Relaxed point defects in As3SbIn4 (Pmn21)

Each is one defect in a periodic cell, named by the atoms that it adds and removes. Nearby atoms may have rearranged, and its site needn't be the most stable one. Unless it was free, the lattice is the bulk crystal's, which may come from another functional.

One In vacancy (As18In23Sb6, charge +1), loosely relaxed in r2SCAN:
47
Lattice="0 7.5973 -7.2176 8.7764 0 -7.2176 -8.7764 -7.5973 -7.2176" pbc="T T T"
As 2.053 2.258 -18.031
Sb -0.08 -0.616 -17.854
In -2.282 -2.443 -17.046
As -0.004 1.306 -14.883
As 0.043 -6.259 -14.525
As -2.167 -2.529 -14.387
As 2.164 -2.504 -14.405
Sb -4.361 1.281 -14.428
Sb 4.405 1.262 -14.447
As 6.625 5.087 -14.402
In -0.009 -1.062 -13.661
In -2.034 -5.039 -13.451
In -4.382 -1.387 -13.478
In -1.955 2.503 -13.514
In 1.997 2.504 -13.547
In 4.384 6.178 -13.479
As -2.182 2.519 -10.851
As 2.169 2.505 -10.857
As -2.022 -5.4 -10.825
As -6.611 -4.921 -10.82
As -4.302 -1.409 -10.821
As 4.38 -1.37 -10.846
Sb 0.004 -1.308 -10.845
As 6.567 2.64 -10.806
As 4.305 6.294 -10.816
In -4.382 1.178 -10.069
In -4.414 -6.345 -10.037
In 4.345 1.204 -10.036
In -2.177 -2.839 -9.879
In 2.239 -2.79 -9.926
In -2.286 4.985 -9.856
In -6.553 -2.426 -9.836
In -0.028 1.34 -9.826
In 2.204 4.96 -9.827
As 2.197 -2.588 -7.265
As -2.15 -2.596 -7.238
As 0.009 1.308 -7.185
Sb 4.395 1.26 -7.205
As 2.135 5.107 -7.162
In 0.033 -1.257 -6.483
In -4.349 -1.403 -6.295
In 2.124 2.63 -6.25
In -0.016 6.489 -6.274
In -6.655 -4.995 -6.204
In -2.089 2.616 -6.238
Sb -0.007 -1.251 -3.655
In -0.022 1.413 -2.719

One In vacancy (As18In23Sb6, charge +3), relaxed in r2SCAN:
47
Lattice="0 7.5973 -7.2176 8.7764 0 -7.2176 -8.7764 -7.5973 -7.2176" pbc="T T T"
As 2.141 2.482 -17.987
Sb -0.002 1.046 -17.22
As -0.007 1.328 -14.569
As 6.549 4.988 -14.476
As 0.005 -6.289 -14.416
As -2.178 -2.604 -14.369
As 2.164 -2.583 -14.367
Sb -4.389 1.217 -14.393
Sb 4.404 1.22 -14.44
In -0.016 -1.186 -13.709
In 2.138 2.576 -13.555
In -4.398 -1.439 -13.49
In -2.123 2.598 -13.533
In -2.123 -5.108 -13.435
As -6.558 -5.15 -10.869
Sb -0.005 -1.237 -10.894
As 6.597 2.443 -10.863
As -2.224 2.458 -10.886
As 2.204 2.468 -10.898
As 4.45 6.279 -10.888
As -2.136 -5.117 -10.769
As -4.409 -1.377 -10.84
As 4.372 -1.4 -10.84
In 4.356 1.138 -10.085
In -4.357 -6.431 -9.976
In -4.402 1.169 -10.021
In 2.316 4.939 -9.978
In -2.22 -2.583 -9.861
In 2.214 -2.589 -9.86
In -0.016 1.394 -9.893
In -2.309 4.917 -9.931
In -6.156 -2.881 -9.685
In 6.136 4.718 -9.702
Sb 4.39 1.237 -7.253
As 0.005 1.284 -7.251
As 2.237 4.979 -7.287
As -2.175 -2.534 -7.223
As 2.166 -2.541 -7.219
In 0.012 6.305 -7.03
In -0.001 -1.23 -6.431
In -4.375 -1.419 -6.263
In 4.385 -1.408 -6.334
In -2.084 2.536 -6.3
In 2.102 2.528 -6.311
In -6.664 -5.074 -6.211
Sb 0.004 -1.314 -3.603
In 0.011 1.34 -2.641

One In vacancy (As18In23Sb6, charge -1), loosely relaxed in r2SCAN:
47
Lattice="0 7.5973 -7.2176 8.7764 0 -7.2176 -8.7764 -7.5973 -7.2176" pbc="T T T"
Sb 0.044 -1.281 -18.046
As 2.141 2.859 -17.951
In -2.283 -2.592 -17.084
In 0.088 1.401 -17.111
As 2.241 -2.578 -14.473
Sb 4.35 1.278 -14.453
As 6.544 5.088 -14.462
As 0 -6.26 -14.44
As -2.131 -2.519 -14.399
Sb -4.408 1.273 -14.423
As 0.008 1.284 -14.412
In 2.064 2.747 -13.552
In -2.114 -5.008 -13.459
In -4.344 -1.38 -13.467
In 0.117 -1.264 -13.543
In -2.096 2.595 -13.482
In 2.09 -5.015 -13.359
As -6.563 -5.088 -10.863
As 6.561 2.53 -10.853
As 2.205 2.567 -10.876
As 4.367 6.26 -10.857
As -2.202 -5.081 -10.798
As 4.021 -1.42 -10.775
As -4.276 -1.293 -10.808
As -2.208 2.476 -10.823
Sb 0.447 -1.499 -10.666
In 4.37 1.131 -10.125
In -4.509 1.288 -10.068
In -4.406 -6.401 -10.032
In -6.422 -2.622 -9.895
In 0.079 1.283 -9.888
In -2.447 4.995 -9.907
In -2.118 -2.601 -9.815
In 2.246 5.004 -9.841
As 2.131 -2.496 -7.582
Sb 4.399 1.271 -7.265
As -2.155 -2.491 -7.154
As -0.001 1.319 -7.227
As 2.187 5.094 -7.188
In 0.116 -1.25 -6.401
In -0.035 6.395 -6.44
In 4.242 -1.413 -6.334
In -2.127 2.612 -6.303
In 2.119 2.596 -6.306
In -4.401 -1.362 -6.175
Sb -0.076 -1.272 -3.581
In -0.018 1.4 -2.664

One In vacancy (As18In23Sb6, charge -3), relaxed in r2SCAN:
47
Lattice="0 7.5973 -7.2176 8.7764 0 -7.2176 -8.7764 -7.5973 -7.2176" pbc="T T T"
As 2.191 2.537 -18.058
Sb 0.005 -1.266 -17.979
In -0.009 1.423 -16.964
In -2.293 -2.598 -16.92
As 0.014 -6.241 -14.41
Sb -4.371 1.235 -14.396
Sb 4.368 1.252 -14.427
As 6.606 5.077 -14.433
As -1.961 -2.398 -14.302
As 1.995 -2.385 -14.332
As 0.019 1.072 -14.344
In -1.982 2.56 -13.564
In 1.999 2.578 -13.569
In -2.106 -4.891 -13.494
In -4.289 -1.477 -13.501
Sb -0.024 -1.292 -11.277
As -2.189 2.507 -10.863
As 2.183 2.504 -10.867
As -6.57 -5.056 -10.823
As -2.206 -5.066 -10.821
As -4.375 -1.346 -10.821
As 4.359 -1.35 -10.848
As 6.57 2.543 -10.82
As 4.4 6.256 -10.807
In -4.406 1.218 -10.057
In 4.37 1.198 -10.068
In -4.392 -6.375 -10.006
In -0.017 1.207 -9.957
In -2.161 -2.525 -9.911
In 2.118 -2.526 -9.941
In -2.325 4.97 -9.882
In 2.273 4.966 -9.868
In -6.462 -2.59 -9.725
As 0.003 1.325 -7.261
As -2.165 -2.522 -7.23
As 2.185 -2.506 -7.246
Sb 4.419 1.266 -7.222
As 2.18 5.082 -7.204
In 0.002 -1.213 -6.432
In 0.008 6.414 -6.368
In -6.617 -4.883 -6.308
In -4.448 -1.481 -6.328
In 4.385 -1.393 -6.255
In -2.112 2.582 -6.274
In 2.112 2.591 -6.275
Sb -0.013 -1.272 -3.594
In -0.008 1.398 -2.632

One In vacancy (As18In23Sb6, charge -2, atomic moments summing to 0.5 μB), loosely relaxed in r2SCAN:
47
Lattice="0 7.5973 -7.2176 8.7764 0 -7.2176 -8.7764 -7.5973 -7.2176" pbc="T T T"
Sb 0.022 -1.283 -18.042
As 2.157 2.831 -17.96
In -2.285 -2.598 -17.075
In 0.093 1.409 -17.122
Sb 4.346 1.282 -14.464
As 6.544 5.094 -14.459
As 0.003 -6.258 -14.447
As 2.248 -2.561 -14.443
As -2.129 -2.517 -14.4
Sb -4.395 1.286 -14.43
As 0.03 1.305 -14.428
In -2.115 -5.01 -13.461
In -4.345 -1.375 -13.466
In 0.101 -1.237 -13.544
In -2.075 2.599 -13.482
In 2.088 2.749 -13.527
In 2.096 -5.019 -13.36
As 6.557 2.532 -10.852
As -6.566 -5.082 -10.849
As -2.192 -5.082 -10.801
As 4.055 -1.443 -10.771
As -4.307 -1.296 -10.806
As -2.216 2.491 -10.82
As 2.219 2.527 -10.847
As 4.377 6.255 -10.843
Sb 0.341 -1.445 -10.697
In 4.391 1.098 -10.128
In -4.527 1.299 -10.088
In -4.394 -6.396 -10.04
In -6.442 -2.607 -9.874
In 0.034 1.301 -9.895
In -2.455 5.026 -9.92
In 2.252 4.988 -9.859
In -2.145 -2.574 -9.847
As 2.153 -2.508 -7.541
Sb 4.401 1.256 -7.265
As -2.152 -2.495 -7.176
As -0.006 1.306 -7.219
As 2.194 5.089 -7.196
In 0.123 -1.272 -6.404
In -0.033 6.388 -6.442
In 4.245 -1.434 -6.315
In -2.125 2.608 -6.308
In 2.114 2.585 -6.302
In -4.36 -1.356 -6.164
Sb -0.064 -1.283 -3.573
In -0.024 1.394 -2.672

One Sb vacancy (As18In24Sb5, charge +1), relaxed in r2SCAN:
47
Lattice="0 7.5973 -7.2176 8.7764 0 -7.2176 -8.7764 -7.5973 -7.2176" pbc="T T T"
Sb 0.045 -1.257 -18.028
As 2.123 2.696 -18.02
In -2.302 -2.617 -17.158
In -0.039 1.437 -17.135
As -2.226 -2.567 -14.472
As 2.233 -2.557 -14.467
Sb 4.384 1.28 -14.452
As -0.011 1.388 -14.451
As -0.005 -6.281 -14.404
Sb -4.411 1.297 -14.436
As 6.582 5.044 -14.406
In 0.001 -1.21 -14.229
In -4.378 -1.351 -13.487
In -2.137 2.601 -13.458
In 2.128 2.586 -13.45
In -2.086 -5.013 -13.427
In 2.076 -5.005 -13.449
As -6.573 -5.08 -10.851
As 6.588 2.498 -10.851
As -2.193 -4.89 -10.782
As 4.317 -1.378 -10.785
As -4.29 -1.221 -10.831
As -2.142 2.395 -10.814
As 2.144 2.382 -10.803
As 4.359 6.278 -10.824
In 4.402 1.19 -10.052
In -4.447 1.324 -10.053
In -4.393 -6.339 -10.037
In -6.388 -2.608 -9.93
In -0.008 0.878 -9.941
In 2.075 -2.415 -9.806
In -2.048 -2.339 -9.831
In -2.305 4.878 -9.833
In 2.231 4.912 -9.847
As 0.007 1.288 -7.279
As -2.157 -2.494 -7.157
Sb 4.423 1.269 -7.22
As 2.2 5.053 -7.191
As 2.117 -2.504 -7.15
In 0.003 6.358 -6.438
In 4.378 -1.381 -6.27
In -0.02 -1.165 -6.284
In -2.082 2.561 -6.288
In 2.111 2.556 -6.3
In -4.386 -1.351 -6.24
Sb -0.042 -1.274 -3.493
In -0.005 1.406 -2.611

One Sb vacancy (As18In24Sb5, charge +3), relaxed in r2SCAN:
47
Lattice="0 7.5973 -7.2176 8.7764 0 -7.2176 -8.7764 -7.5973 -7.2176" pbc="T T T"
As 2.181 2.501 -18.081
Sb -0.005 -1.261 -18.023
In -2.302 -2.632 -17.107
In -0.018 1.4 -17.06
As 2.227 -2.562 -14.461
Sb -4.396 1.274 -14.469
As 0.002 -6.291 -14.447
As -2.228 -2.559 -14.438
Sb 4.406 1.272 -14.395
As -0.002 1.377 -14.407
As 6.607 5.071 -14.449
In 0.001 -1.226 -14.236
In -2.079 -5.025 -13.507
In -4.41 -1.364 -13.541
In -2.144 2.572 -13.479
In 2.13 2.581 -13.464
In 4.426 6.21 -13.481
As -2.2 -5.105 -10.854
As -4.375 -1.271 -10.882
As -6.573 -5.083 -10.829
As 4.375 -1.289 -10.831
As -2.263 2.517 -10.839
As 2.246 2.505 -10.826
As 6.564 2.501 -10.818
As 4.399 6.25 -10.842
In -4.422 -6.418 -10.07
In -4.422 1.209 -9.967
In 4.405 1.225 -9.95
In -6.486 -2.61 -9.927
In -2.269 5.029 -9.886
In 2.282 5.021 -9.873
In -2.693 -2.832 -9.71
In 2.648 -2.836 -9.702
In -0.014 1.873 -9.722
As -2.188 -2.532 -7.173
As 2.183 -2.531 -7.168
Sb 4.387 1.269 -7.166
As -0.001 1.357 -7.184
As 2.17 5.076 -7.221
In 0 -1.188 -6.46
In -0.001 6.381 -6.425
In -6.681 -5.029 -6.307
In -4.4 -1.371 -6.258
In -2.109 2.631 -6.231
In 2.126 2.624 -6.247
Sb 0.01 -1.254 -3.648
In -0.01 1.393 -2.656

One Sb vacancy (As18In24Sb5, charge -1), relaxed in r2SCAN:
47
Lattice="0 7.5973 -7.2176 8.7764 0 -7.2176 -8.7764 -7.5973 -7.2176" pbc="T T T"
Sb 0.025 -1.23 -18.052
As 2.07 2.607 -18.085
In -2.252 -2.56 -17.016
In -0.1 1.417 -17.031
As 2.264 -2.552 -14.491
Sb -4.388 1.224 -14.469
Sb 4.354 1.277 -14.467
As -0.025 -6.271 -14.431
As 0.005 1.167 -14.356
As 6.605 5.046 -14.447
As -1.997 -2.464 -14.323
In -4.29 -1.426 -13.493
In -2.081 2.548 -13.54
In 2.039 2.609 -13.52
In -2.088 -4.945 -13.406
In 0.308 -1.337 -13.04
As -6.609 -5.072 -10.858
As 4.395 -1.312 -10.869
As -2.238 2.463 -10.887
As -4.363 -1.232 -10.837
As 1.993 2.336 -10.831
As 6.538 2.557 -10.831
As 4.377 6.262 -10.846
As -2.182 -4.769 -10.735
In 2.089 -2.433 -10.179
In -4.384 -6.309 -10.067
In 4.314 1.25 -10.079
In -4.493 1.327 -10.084
In -6.447 -2.601 -9.906
In -0.345 0.75 -9.913
In -2.294 4.925 -9.879
In 2.24 4.87 -9.865
In -1.997 -2.041 -9.835
As 2.129 -2.502 -7.392
As -0.009 1.294 -7.264
As -2.1 -2.533 -7.193
Sb 4.43 1.279 -7.227
As 2.23 5.054 -7.209
In 0.033 -1.199 -6.355
In 0.02 6.377 -6.444
In -6.653 -5.009 -6.32
In -4.331 -1.413 -6.323
In 4.36 -1.411 -6.329
In -2.113 2.561 -6.282
In 2.102 2.562 -6.304
Sb -0.001 -1.279 -3.553
In -0.057 1.398 -2.641

One Sb vacancy (As18In24Sb5, charge -3), loosely relaxed in r2SCAN:
47
Lattice="0 7.5973 -7.2176 8.7764 0 -7.2176 -8.7764 -7.5973 -7.2176" pbc="T T T"
Sb 0.115 -1.321 -18.034
As 2.117 2.818 -17.98
In 0.052 1.37 -17.101
In -2.231 -2.609 -17.042
As 2.287 -2.593 -14.521
As 0.018 -6.276 -14.433
As -2.037 -2.509 -14.372
Sb -4.356 1.245 -14.411
As 0.03 1.219 -14.404
Sb 4.354 1.255 -14.446
As 6.55 5.081 -14.449
In 2.064 2.735 -13.615
In -2.102 -5.01 -13.461
In -4.271 -1.408 -13.438
In -2.033 2.569 -13.427
In 0.246 -1.322 -13.285
As 2.205 2.575 -10.922
As 4.402 6.212 -10.851
As -6.527 -5.115 -10.839
As -2.215 -5.124 -10.809
As 4.001 -1.434 -10.754
As -4.108 -1.296 -10.781
As -2.103 2.411 -10.758
As 6.573 2.511 -10.827
In 0.915 -1.766 -10.417
In 4.341 1.147 -10.145
In -4.467 1.304 -10.087
In -4.376 -6.451 -10.027
In -6.274 -2.619 -9.926
In 0.201 1.053 -9.876
In -2.47 4.946 -9.912
In -1.823 -2.615 -9.814
In 2.273 4.978 -9.835
As 2.074 -2.437 -7.546
Sb 4.404 1.281 -7.28
As -0.007 1.337 -7.184
As 2.234 5.076 -7.169
As -2.158 -2.529 -7.121
In -0.008 6.371 -6.425
In 4.253 -1.407 -6.346
In 0.048 -1.227 -6.344
In -2.133 2.6 -6.279
In 2.118 2.572 -6.273
In -6.641 -5.015 -6.19
In -4.388 -1.417 -6.169
Sb -0.068 -1.299 -3.52
In 0.002 1.387 -2.658

One Sb vacancy (As18In24Sb5, charge +2, atomic moments summing to 0.4 μB), relaxed in r2SCAN:
47
Lattice="0 7.5973 -7.2176 8.7764 0 -7.2176 -8.7764 -7.5973 -7.2176" pbc="T T T"
As 2.148 2.548 -18.068
Sb 0.014 -1.273 -18.022
In -2.307 -2.627 -17.13
In -0.047 1.404 -17.101
As -2.233 -2.562 -14.454
As 2.226 -2.551 -14.461
Sb -4.401 1.281 -14.47
As -0.001 -6.281 -14.427
Sb 4.394 1.273 -14.427
As -0.009 1.381 -14.433
As 6.595 5.064 -14.425
In -0.007 -1.22 -14.215
In -2.08 -5.014 -13.466
In -4.4 -1.352 -13.511
In -2.144 2.586 -13.483
In 2.126 2.576 -13.461
As -4.341 -1.264 -10.859
As -6.576 -5.084 -10.836
As -2.205 -5.005 -10.821
As 4.36 -1.327 -10.809
As -2.242 2.487 -10.84
As 2.205 2.461 -10.816
As 6.57 2.494 -10.828
As 4.376 6.258 -10.83
In -4.401 -6.38 -10.072
In -4.444 1.238 -10.014
In 4.397 1.211 -9.985
In -6.435 -2.614 -9.925
In -2.281 4.97 -9.856
In 2.256 4.973 -9.854
In -2.295 -2.553 -9.817
In -0.037 1.49 -9.815
In 2.464 -2.727 -9.723
As -2.185 -2.518 -7.177
As -0.003 1.325 -7.203
Sb 4.401 1.27 -7.183
As 2.18 5.071 -7.203
As 2.15 -2.52 -7.145
In -0.032 -1.19 -6.381
In -0.002 6.377 -6.424
In -6.681 -5.013 -6.291
In -4.393 -1.364 -6.252
In 4.405 -1.386 -6.259
In -2.107 2.606 -6.251
In 2.119 2.603 -6.267
Sb -0.009 -1.266 -3.579
In -0.007 1.398 -2.634

One Sb vacancy (As18In24Sb5, charge -2, atomic moments summing to 0.5 μB), relaxed in r2SCAN:
47
Lattice="0 7.5973 -7.2176 8.7764 0 -7.2176 -8.7764 -7.5973 -7.2176" pbc="T T T"
Sb 0.096 -1.298 -18.034
In 0.024 1.381 -17.084
In -2.239 -2.606 -17.039
As 2.297 -2.601 -14.548
As 0.012 -6.283 -14.429
As -2.026 -2.511 -14.364
Sb -4.37 1.241 -14.415
As 0.033 1.21 -14.392
Sb 4.35 1.26 -14.442
As 6.559 5.07 -14.438
In 2.061 2.712 -13.583
In -2.044 2.554 -13.462
In -2.09 -5.004 -13.444
In -4.265 -1.411 -13.449
In 0.269 -1.332 -13.314
As -6.54 -5.11 -10.859
As 2.195 2.515 -10.889
As -2.202 -5.038 -10.783
As 2.073 -4.77 -10.784
As 4.041 -1.41 -10.782
As -4.153 -1.251 -10.79
As -2.134 2.43 -10.792
As 6.58 2.518 -10.835
As 4.39 6.222 -10.84
In 1.108 -1.927 -10.494
In 4.369 1.153 -10.114
In -4.482 1.348 -10.068
In -4.386 -6.419 -10.024
In -6.299 -2.62 -9.949
In 0.102 1.069 -9.867
In -2.46 4.951 -9.887
In -1.872 -2.492 -9.787
In 2.246 4.959 -9.819
As 2.1 -2.469 -7.514
Sb 4.423 1.265 -7.259
As -0.003 1.3 -7.19
As 2.236 5.068 -7.162
As -2.14 -2.526 -7.108
In -0.002 6.366 -6.425
In 4.268 -1.422 -6.328
In 0.074 -1.253 -6.331
In -2.127 2.586 -6.287
In 2.127 2.556 -6.296
In -6.654 -5.011 -6.216
In -4.389 -1.414 -6.206
Sb -0.074 -1.292 -3.514
In 0.001 1.396 -2.647

One As vacancy (As17In24Sb6, charge +1), relaxed in r2SCAN:
47
Lattice="0 7.5973 -7.2176 8.7764 0 -7.2176 -8.7764 -7.5973 -7.2176" pbc="T T T"
As 2.153 2.55 -18.073
Sb 0.004 -1.167 -17.974
In -2.259 -2.542 -17.037
In -0.032 1.531 -16.984
As 6.542 5.068 -14.472
As -2.136 -2.555 -14.392
As 2.139 -2.577 -14.416
Sb 4.344 1.237 -14.439
As -0.072 1.385 -14.354
Sb -4.658 1.266 -14.346
In 0.012 -1.166 -13.659
In -1.555 -5.052 -13.477
In 1.56 -5.072 -13.502
In -2.265 2.592 -13.461
In -4.341 -1.39 -13.435
In 2.1 2.625 -13.444
As -6.48 -5.024 -10.877
As 6.512 2.602 -10.883
As -2.219 -5.063 -10.838
As -4.397 -1.327 -10.794
Sb -0.013 -1.255 -10.829
As 4.364 -1.324 -10.84
As -2.251 2.505 -10.802
As 2.215 2.51 -10.787
As 4.409 6.281 -10.809
In -4.369 -6.401 -9.953
In -4.47 1.219 -10.042
In 4.395 1.19 -10.005
In -2.288 -2.594 -9.871
In 2.252 -2.589 -9.871
In -0.027 1.386 -9.868
In -2.345 4.984 -9.909
In 2.318 4.989 -9.891
In -6.518 -2.564 -9.843
As -2.201 -2.538 -7.213
As 2.213 -2.502 -7.204
As 0.087 1.323 -7.202
Sb 4.719 1.327 -7.196
As 2.255 5.073 -7.241
In 0.003 -1.241 -6.454
In -4.412 -1.437 -6.274
In -2.096 2.567 -6.333
In 2.297 2.576 -6.334
In 0.005 6.007 -6.281
In 4.39 -1.314 -6.242
Sb -0.004 -1.345 -3.609
In 0.004 1.409 -3.27

One As vacancy (As17In24Sb6, charge -1), relaxed in r2SCAN:
47
Lattice="0 7.5973 -7.2176 8.7764 0 -7.2176 -8.7764 -7.5973 -7.2176" pbc="T T T"
Sb -0.007 -1.149 -18.339
As 2.181 2.522 -18.015
In -2.195 -2.561 -17.162
In -0.03 1.382 -17.037
As -2.155 -2.462 -14.48
As 2.129 -2.475 -14.493
Sb -4.738 1.319 -14.352
Sb 4.443 1.309 -14.419
As -0.074 1.424 -14.386
As 6.634 5.067 -14.416
In -0.01 -1.12 -13.679
In -4.419 -1.377 -13.539
In -2.302 2.587 -13.49
In 2.13 2.624 -13.477
In -1.539 -4.897 -13.406
In 1.494 -4.9 -13.419
As -4.42 -1.381 -10.862
As -2.234 -5.085 -10.787
Sb -0.017 -1.313 -10.842
As 4.396 -1.339 -10.815
As -2.239 2.444 -10.829
As 2.258 2.454 -10.82
As 4.394 6.257 -10.815
As -6.688 -5.162 -10.736
As 6.731 2.447 -10.704
In -4.439 -6.378 -9.972
In -6.611 -2.587 -9.965
In -4.436 1.153 -10.038
In 4.462 1.209 -9.976
In -2.327 -2.618 -9.869
In 2.278 -2.608 -9.858
In 0.004 1.344 -9.908
In -2.325 4.908 -9.853
In 2.305 4.925 -9.872
As -2.242 -2.526 -7.22
As 2.233 -2.489 -7.209
As 0.1 1.291 -7.244
As 2.151 5.042 -7.219
Sb 4.719 1.382 -7.139
In 0.012 6.745 -6.942
In -0.006 -1.26 -6.49
In -4.431 -1.365 -6.262
In 4.452 -1.312 -6.265
In -1.953 2.579 -6.166
In 2.223 2.55 -6.205
Sb -0.013 -1.458 -3.703
In 0.008 1.02 -2.336

One As vacancy (As17In24Sb6, charge -3), relaxed in r2SCAN:
47
Lattice="0 7.5973 -7.2176 8.7764 0 -7.2176 -8.7764 -7.5973 -7.2176" pbc="T T T"
Sb -0.036 -1.242 -18.213
As 2.149 2.494 -18.186
In -2.253 -2.621 -17.134
In 0.011 1.34 -17.047
As 2.126 -2.499 -14.513
As -2.181 -2.557 -14.445
Sb 4.405 1.234 -14.44
Sb -4.715 1.293 -14.382
As -0.074 1.387 -14.381
As 6.615 4.968 -14.381
In 1.375 -4.993 -13.732
In -0.029 -1.177 -13.704
In -4.437 -1.414 -13.557
In -2.296 2.57 -13.482
In 4.444 6.183 -13.487
In -1.551 -5.027 -13.369
In 2.128 2.582 -13.446
As -6.547 -5.085 -10.926
As -4.389 -1.329 -10.874
Sb -0.01 -1.305 -10.852
As -2.202 -5.097 -10.75
As 4.367 -1.362 -10.811
As 6.726 2.442 -10.758
As -2.215 2.5 -10.809
As 2.255 2.501 -10.783
As 4.379 6.266 -10.816
In -4.464 1.213 -10.068
In -4.436 -6.355 -10.005
In -6.556 -2.592 -9.986
In 4.494 1.209 -10.026
In 2.249 -2.682 -9.877
In -2.32 -2.612 -9.864
In 0.008 1.343 -9.875
In 2.236 5.013 -9.861
In -2.274 4.98 -9.822
As -2.221 -2.532 -7.199
As 2.185 -2.533 -7.202
As 0.145 1.273 -7.223
Sb 4.789 1.267 -7.191
As 2.082 5.092 -7.215
In -0.149 6.85 -6.789
In -4.456 -1.429 -6.258
In -0.004 -1.251 -6.346
In 2.364 2.61 -6.345
In -1.997 2.505 -6.211
Sb -0.026 -1.152 -3.528
In 0.191 1.492 -2.078

One As vacancy (As17In24Sb6, charge +2, atomic moments summing to 0.4 μB), relaxed in r2SCAN:
47
Lattice="0 7.5973 -7.2176 8.7764 0 -7.2176 -8.7764 -7.5973 -7.2176" pbc="T T T"
Sb 0.007 -1.189 -18.013
As 2.185 2.546 -18.006
In -2.265 -2.555 -17.089
In -0.021 1.475 -17.023
As 6.529 5.055 -14.481
As -2.131 -2.491 -14.44
As 2.147 -2.507 -14.448
Sb -4.512 1.238 -14.388
Sb 4.347 1.243 -14.442
As -0.038 1.368 -14.394
In 0.013 -1.153 -13.618
In -2.18 2.596 -13.459
In 2.102 2.62 -13.464
In -1.995 -4.906 -13.389
In 1.987 -4.938 -13.421
In -4.349 -1.405 -13.421
As -6.501 -5.035 -10.869
As 6.509 2.583 -10.874
As -2.23 -5.058 -10.766
As -4.389 -1.335 -10.792
Sb -0.014 -1.259 -10.808
As 4.367 -1.332 -10.841
As -2.229 2.502 -10.812
As 2.201 2.507 -10.812
As 4.402 6.27 -10.824
In 4.372 1.189 -10.055
In -4.398 -6.418 -9.992
In -4.421 1.206 -10.04
In -6.515 -2.573 -9.875
In 2.258 -2.571 -9.855
In -0.022 1.388 -9.858
In -2.345 4.975 -9.914
In 2.323 4.969 -9.896
In -2.288 -2.574 -9.833
As -2.192 -2.536 -7.192
As 2.194 -2.51 -7.202
As 0.047 1.321 -7.197
Sb 4.572 1.273 -7.24
As 2.266 5.058 -7.247
In 0.001 -1.232 -6.434
In -4.389 -1.411 -6.267
In -2.115 2.565 -6.32
In 2.224 2.572 -6.323
In 0.003 5.957 -6.316
In 4.376 -1.358 -6.246
Sb 0 -1.358 -3.592
In -0.009 1.388 -3.241

One As vacancy (As17In24Sb6, charge -2, atomic moments summing to 0.6 μB), relaxed in r2SCAN:
47
Lattice="0 7.5973 -7.2176 8.7764 0 -7.2176 -8.7764 -7.5973 -7.2176" pbc="T T T"
Sb -0.022 -1.193 -18.258
As 2.167 2.512 -18.092
In -2.233 -2.598 -17.158
In -0.011 1.373 -17.04
As -2.167 -2.483 -14.472
As 2.121 -2.502 -14.509
Sb -4.731 1.308 -14.365
Sb 4.426 1.263 -14.429
As -0.07 1.41 -14.385
As 6.62 5.018 -14.414
In -0.009 -1.143 -13.692
In 1.416 -4.958 -13.544
In -4.425 -1.391 -13.545
In -2.298 2.577 -13.487
In 2.135 2.609 -13.469
In -1.569 -4.924 -13.406
As -4.409 -1.352 -10.868
As -6.627 -5.126 -10.82
As -2.219 -5.088 -10.78
Sb -0.015 -1.306 -10.848
As 4.38 -1.346 -10.823
As -2.227 2.473 -10.82
As 2.252 2.479 -10.81
As 4.386 6.27 -10.818
As 6.729 2.445 -10.736
In -4.447 1.185 -10.051
In -4.438 -6.358 -9.988
In -6.585 -2.594 -9.98
In 4.477 1.218 -10.019
In -2.327 -2.615 -9.873
In 2.265 -2.636 -9.867
In 0.006 1.349 -9.89
In -2.297 4.949 -9.856
In 2.27 4.967 -9.881
As -2.231 -2.532 -7.216
As 2.215 -2.504 -7.207
As 0.12 1.28 -7.232
Sb 4.747 1.324 -7.179
As 2.145 5.039 -7.229
In -0.023 6.727 -6.833
In -0.006 -1.26 -6.415
In -4.449 -1.411 -6.269
In 4.455 -1.355 -6.267
In 2.292 2.561 -6.261
In -1.977 2.548 -6.189
Sb -0.018 -1.286 -3.608
In 0.091 1.242 -2.133

One interstitial In atom (As18In25Sb6, charge +1), relaxed in r2SCAN:
49
Lattice="0 7.5973 -7.2176 8.7764 0 -7.2176 -8.7764 -7.5973 -7.2176" pbc="T T T"
Sb -0.093 -1.323 -18.084
As 2.228 2.559 -18.086
In -0.023 1.393 -17.115
As -2.044 -2.592 -14.537
As 2.21 -2.381 -14.523
Sb -4.352 1.269 -14.454
As 0.015 1.367 -14.474
As 6.451 4.989 -14.498
As 0.057 -6.296 -14.444
Sb 4.38 1.298 -14.443
In 0.015 -1.15 -13.684
In -4.189 -1.495 -13.572
In -2.051 -5.041 -13.49
In -2.082 2.625 -13.502
In 2.107 2.639 -13.491
In -6.568 -0.001 -12.318
As -2.211 -5.081 -10.85
As -4.353 -1.327 -10.86
Sb -0.03 -1.261 -10.874
As 4.367 -1.325 -10.868
As -2.159 2.534 -10.862
As 6.569 2.456 -10.87
As -6.564 -5.103 -10.845
As 2.215 2.526 -10.845
As 4.351 6.254 -10.841
In -4.392 -6.406 -10.057
In 4.372 1.195 -10.063
In -4.321 1.257 -10.022
In -6.511 -2.63 -9.936
In -2.259 -2.621 -9.857
In 2.253 -2.545 -9.878
In 0.016 1.383 -9.892
In 6.399 4.904 -9.936
In -2.323 4.999 -9.93
In 2.248 4.985 -9.867
As -2.175 -2.501 -7.217
As 2.143 -2.499 -7.231
As 0.036 1.33 -7.245
Sb 4.426 1.271 -7.241
As 2.199 5.084 -7.199
In -0.179 6.271 -6.555
In -6.636 -4.798 -6.373
In -0.009 -1.189 -6.411
In 4.335 -1.372 -6.271
In -4.352 -1.339 -6.291
In -2.084 2.542 -6.293
In 2.142 2.595 -6.281
Sb -0.018 -1.269 -3.597
In -0.003 1.387 -2.66
